Relaxed structures from a DFT study of WO((CH3)3CN) adsorbed on W(110)

They can include metastable forms and reference structures, such as a clean host or a free molecule. Learned potentials proposed many of the starting structures, and made any amorphous part.

A slab (C4H9NOW65), relaxed in rev-vdW-DF2 with the first 32 atoms held:
80
Lattice="10.9878 0 0 -3.6626 10.3594 0 0 0 25" pbc="T T F"
W 0 0 6
W 2.747 0 6
W 5.494 0 6
W 8.241 0 6
W -0.916 2.59 6
W 1.831 2.59 6
W 4.578 2.59 6
W 7.325 2.59 6
W -1.831 5.18 6
W 0.916 5.18 6
W 3.663 5.18 6
W 6.41 5.18 6
W -2.747 7.769 6
W 0 7.769 6
W 2.747 7.769 6
W 5.494 7.769 6
W 0.916 1.295 8.243
W 3.663 1.295 8.243
W 6.41 1.295 8.243
W 9.156 1.295 8.243
W 0 3.885 8.243
W 2.747 3.885 8.243
W 5.494 3.885 8.243
W 8.241 3.885 8.243
W -0.916 6.475 8.243
W 1.831 6.475 8.243
W 4.578 6.475 8.243
W 7.325 6.475 8.243
W -1.831 9.064 8.243
W 0.916 9.064 8.243
W 3.663 9.064 8.243
W 6.41 9.064 8.243
W 6.428 5.209 10.441
W -0.937 10.332 10.442
W 8.212 0.02 10.515
W 10.976 0.005 10.49
W -0.914 2.587 10.485
W 1.835 2.587 10.494
W 4.576 2.591 10.486
W 7.326 2.6 10.481
W -1.82 5.177 10.492
W 0.943 5.16 10.511
W 3.667 5.177 10.494
W -2.747 7.77 10.496
W 0.006 7.76 10.492
W 2.75 7.769 10.486
W 5.486 7.779 10.49
W 1.822 10.356 10.481
W 0.9 1.299 12.642
W 3.638 1.255 12.62
W 5.523 3.922 12.62
W 8.261 3.888 12.632
W 4.569 6.489 12.642
W 7.321 6.47 12.633
W 0.919 9.045 12.632
W -1.828 9.07 12.633
W 9.165 1.299 12.675
W 0.006 3.88 12.665
W -0.915 6.474 12.659
W 1.838 6.47 12.665
W 3.662 9.056 12.674
W 6.412 9.063 12.652
W 6.428 1.282 12.922
W 2.723 3.902 12.989
W 4.615 2.564 14.602
N 6.206 1.443 14.921
O 3.054 3.668 14.894
H 8.902 1.062 15.298
H 3.797 9.391 15.312
C 6.89 0.969 16.134
C 8.333 1.486 16.149
H 8.363 2.583 16.072
H 2.191 9.404 16.104
C 3.217 9.795 16.166
H 8.849 1.177 17.072
H 3.689 9.422 17.088
H 5.085 1.16 17.345
H 6.128 2.622 17.336
C 6.128 1.52 17.35
H 6.591 1.195 18.294

A slab (C4H9NOW65), relaxed in rev-vdW-DF2 with the first 32 atoms held:
80
Lattice="10.9878 0 0 -3.6626 10.3594 0 0 0 25" pbc="T T F"
W 0 0 6
W 2.747 0 6
W 5.494 0 6
W 8.241 0 6
W -0.916 2.59 6
W 1.831 2.59 6
W 4.578 2.59 6
W 7.325 2.59 6
W -1.831 5.18 6
W 0.916 5.18 6
W 3.663 5.18 6
W 6.41 5.18 6
W -2.747 7.769 6
W 0 7.769 6
W 2.747 7.769 6
W 5.494 7.769 6
W 0.916 1.295 8.243
W 3.663 1.295 8.243
W 6.41 1.295 8.243
W 9.156 1.295 8.243
W 0 3.885 8.243
W 2.747 3.885 8.243
W 5.494 3.885 8.243
W 8.241 3.885 8.243
W -0.916 6.475 8.243
W 1.831 6.475 8.243
W 4.578 6.475 8.243
W 7.325 6.475 8.243
W -1.831 9.064 8.243
W 0.916 9.064 8.243
W 3.663 9.064 8.243
W 6.41 9.064 8.243
W 5.501 0.006 10.502
W 8.255 0.028 10.455
W 1.816 2.588 10.471
W 4.575 2.595 10.5
W 7.313 2.591 10.49
W 10.066 2.593 10.496
W 0.902 5.156 10.47
W 3.652 5.178 10.523
W 6.394 5.187 10.506
W 9.142 5.179 10.492
W -0.007 7.772 10.489
W 2.753 7.772 10.484
W 5.498 7.774 10.473
W 8.238 7.769 10.49
W -3.657 10.356 10.491
W -0.913 10.357 10.487
W 3.594 1.331 12.624
W 9.167 1.302 12.63
W 0.016 3.917 12.641
W 6.418 9.047 12.648
W 3.764 9.056 12.619
W 0.91 1.329 12.654
W 6.363 1.256 12.728
W 5.548 3.819 12.709
W 2.752 3.931 12.735
W 8.224 3.877 12.655
W -0.957 6.496 12.663
W 1.755 6.523 12.689
W 7.312 6.479 12.657
W -1.816 9.087 12.666
W 4.554 6.459 12.816
W 0.862 9.112 12.753
N 4.237 4.723 14.049
O 2.405 9.802 14.067
W 2.733 7.813 14.569
H 2.446 5.954 15.331
C 4.193 4.702 15.537
H 4.064 2.538 15.663
H 2.478 3.348 15.671
H 6.116 5.71 15.748
H 6.211 3.933 15.793
C 3.517 3.418 16.034
C 3.369 5.919 16.017
H 4.032 6.822 16.013
C 5.611 4.801 16.111
H 2.973 5.801 17.036
H 3.508 3.388 17.135
H 5.579 4.822 17.212

A slab (C4H9NOW65), relaxed in rev-vdW-DF2 with the first 32 atoms held:
80
Lattice="10.9878 0 0 -3.6626 10.3594 0 0 0 25" pbc="T T F"
W 0 0 6
W 2.747 0 6
W 5.494 0 6
W 8.241 0 6
W -0.916 2.59 6
W 1.831 2.59 6
W 4.578 2.59 6
W 7.325 2.59 6
W -1.831 5.18 6
W 0.916 5.18 6
W 3.663 5.18 6
W 6.41 5.18 6
W -2.747 7.769 6
W 0 7.769 6
W 2.747 7.769 6
W 5.494 7.769 6
W 0.916 1.295 8.243
W 3.663 1.295 8.243
W 6.41 1.295 8.243
W 9.156 1.295 8.243
W 0 3.885 8.243
W 2.747 3.885 8.243
W 5.494 3.885 8.243
W 8.241 3.885 8.243
W -0.916 6.475 8.243
W 1.831 6.475 8.243
W 4.578 6.475 8.243
W 7.325 6.475 8.243
W -1.831 9.064 8.243
W 0.916 9.064 8.243
W 3.663 9.064 8.243
W 6.41 9.064 8.243
W 7.343 2.62 10.441
W -0.022 7.743 10.442
W 5.492 0.002 10.486
W 8.241 0.01 10.481
W -0.904 2.587 10.492
W 1.858 2.571 10.511
W 4.582 2.587 10.494
W -1.831 5.18 10.496
W 0.922 5.17 10.493
W 3.666 5.179 10.485
W 6.401 5.19 10.49
W 2.737 7.766 10.481
W 5.465 7.79 10.515
W 8.229 7.774 10.49
W -3.661 10.357 10.485
W -0.912 10.356 10.495
W 6.439 1.333 12.619
W 9.176 1.299 12.632
W 5.485 3.899 12.642
W 8.236 3.88 12.633
W -0.912 6.481 12.633
W 1.835 6.455 12.633
W 0.891 9.024 12.621
W -1.847 9.069 12.642
W 0.922 1.291 12.665
W 0.001 3.885 12.659
W 2.753 3.881 12.665
W 4.577 6.466 12.673
W 7.328 6.473 12.652
W 6.418 9.068 12.675
W 3.681 9.051 12.921
W 3.639 1.312 12.989
W 1.869 10.334 14.602
O 3.971 1.079 14.894
N 3.464 9.218 14.921
H 4.689 6.797 15.329
H 6.16 8.805 15.274
H 5.65 10.347 16.032
H 3.094 6.842 16.138
C 4.156 8.753 16.132
C 5.606 9.251 16.125
C 4.126 7.221 16.184
H 6.128 8.948 17.046
H 4.603 6.853 17.105
H 7.09 0.073 17.318
C 3.415 9.331 17.349
H 2.368 8.983 17.361
H 3.885 9.014 18.292

A slab (C4H9NOW65), relaxed in rev-vdW-DF2 with the first 32 atoms held:
80
Lattice="10.9878 0 0 -3.6626 10.3594 0 0 0 25" pbc="T T F"
W 0 0 6
W 2.747 0 6
W 5.494 0 6
W 8.241 0 6
W -0.916 2.59 6
W 1.831 2.59 6
W 4.578 2.59 6
W 7.325 2.59 6
W -1.831 5.18 6
W 0.916 5.18 6
W 3.663 5.18 6
W 6.41 5.18 6
W -2.747 7.769 6
W 0 7.769 6
W 2.747 7.769 6
W 5.494 7.769 6
W 0.916 1.295 8.243
W 3.663 1.295 8.243
W 6.41 1.295 8.243
W 9.156 1.295 8.243
W 0 3.885 8.243
W 2.747 3.885 8.243
W 5.494 3.885 8.243
W 8.241 3.885 8.243
W -0.916 6.475 8.243
W 1.831 6.475 8.243
W 4.578 6.475 8.243
W 7.325 6.475 8.243
W -1.831 9.064 8.243
W 0.916 9.064 8.243
W 3.663 9.064 8.243
W 6.41 9.064 8.243
W 6.431 5.207 10.442
W -0.934 10.33 10.441
W 5.489 0.003 10.494
W 8.213 0.019 10.511
W 10.976 0.003 10.492
W -0.917 2.592 10.485
W 1.831 2.579 10.481
W 4.58 2.588 10.486
W 7.321 2.593 10.494
W -1.819 5.175 10.49
W 0.944 5.159 10.515
W 3.672 5.183 10.481
W -2.747 7.769 10.496
W 0.008 7.76 10.49
W 2.744 7.77 10.486
W 5.487 7.779 10.493
W 0.896 1.291 12.632
W 3.633 1.257 12.62
W 5.518 3.925 12.62
W 8.256 3.881 12.642
W 4.574 6.494 12.633
W 7.322 6.468 12.633
W -1.827 9.069 12.633
W 0.925 9.05 12.642
W 9.15 1.299 12.665
W -0.008 3.881 12.674
W -0.918 6.476 12.652
W 1.832 6.483 12.674
W 3.656 9.069 12.665
W 6.409 9.065 12.659
W 2.728 3.897 12.921
W 6.433 1.278 12.989
W 4.541 2.615 14.602
O 6.101 1.512 14.894
N 2.948 3.735 14.921
H 0.251 4.112 15.293
H 1.69 6.144 15.311
H 0.791 2.591 16.068
C 0.819 3.688 16.145
C 2.261 4.207 16.133
H 3.295 6.134 16.105
C 2.269 5.74 16.166
H 0.301 3.996 17.067
H 1.796 6.113 17.087
H 3.027 2.554 17.333
C 3.023 3.657 17.35
H 4.064 4.021 17.348
H 2.556 3.977 18.293

A slab (C4H9NOW65), relaxed in rev-vdW-DF2 with the first 32 atoms held:
80
Lattice="10.9878 0 0 -3.6626 10.3594 0 0 0 25" pbc="T T F"
W 0 0 6
W 2.747 0 6
W 5.494 0 6
W 8.241 0 6
W -0.916 2.59 6
W 1.831 2.59 6
W 4.578 2.59 6
W 7.325 2.59 6
W -1.831 5.18 6
W 0.916 5.18 6
W 3.663 5.18 6
W 6.41 5.18 6
W -2.747 7.769 6
W 0 7.769 6
W 2.747 7.769 6
W 5.494 7.769 6
W 0.916 1.295 8.243
W 3.663 1.295 8.243
W 6.41 1.295 8.243
W 9.156 1.295 8.243
W 0 3.885 8.243
W 2.747 3.885 8.243
W 5.494 3.885 8.243
W 8.241 3.885 8.243
W -0.916 6.475 8.243
W 1.831 6.475 8.243
W 4.578 6.475 8.243
W 7.325 6.475 8.243
W -1.831 9.064 8.243
W 0.916 9.064 8.243
W 3.663 9.064 8.243
W 6.41 9.064 8.243
W 3.639 5.143 10.434
W 0.014 0.01 10.481
W 2.758 0.002 10.484
W 8.252 0.005 10.493
W 1.825 2.586 10.487
W 4.585 2.576 10.491
W 7.324 2.594 10.491
W 10.066 2.601 10.489
W 0.904 5.183 10.486
W 6.409 5.175 10.496
W 9.134 5.196 10.505
W -0.003 7.773 10.482
W 2.747 7.757 10.48
W 5.506 7.783 10.501
W 8.23 7.78 10.517
W 1.85 10.35 10.492
W 0.913 1.321 12.632
W 3.678 1.305 12.648
W 2.744 3.875 12.627
W 4.507 6.365 12.581
W -0.915 6.462 12.641
W 0.959 9.07 12.637
W 6.425 1.304 12.666
W 9.162 1.307 12.651
W -0.009 3.89 12.66
W 5.513 3.853 12.67
W 8.225 3.923 12.669
W 1.803 6.48 12.665
W -1.779 9.087 12.683
W 6.419 9.103 12.722
W 7.304 6.517 12.824
W 3.71 9.075 12.751
N 6.889 7.909 14.54
W 4.943 7.611 14.733
H -1.321 8.26 14.689
H -2.185 9.902 14.883
C -1.959 8.916 15.348
H 8.628 6.206 15.745
C 7.746 8.2 15.745
O 3.967 7.342 16.146
H -1.304 9.133 16.204
H 6.693 10.061 16.192
C 8.073 6.868 16.43
H 7.149 6.352 16.733
C 6.971 9.124 16.7
H 6.055 8.64 17.074
H -2.3 7.039 17.326
H 7.597 9.373 17.57
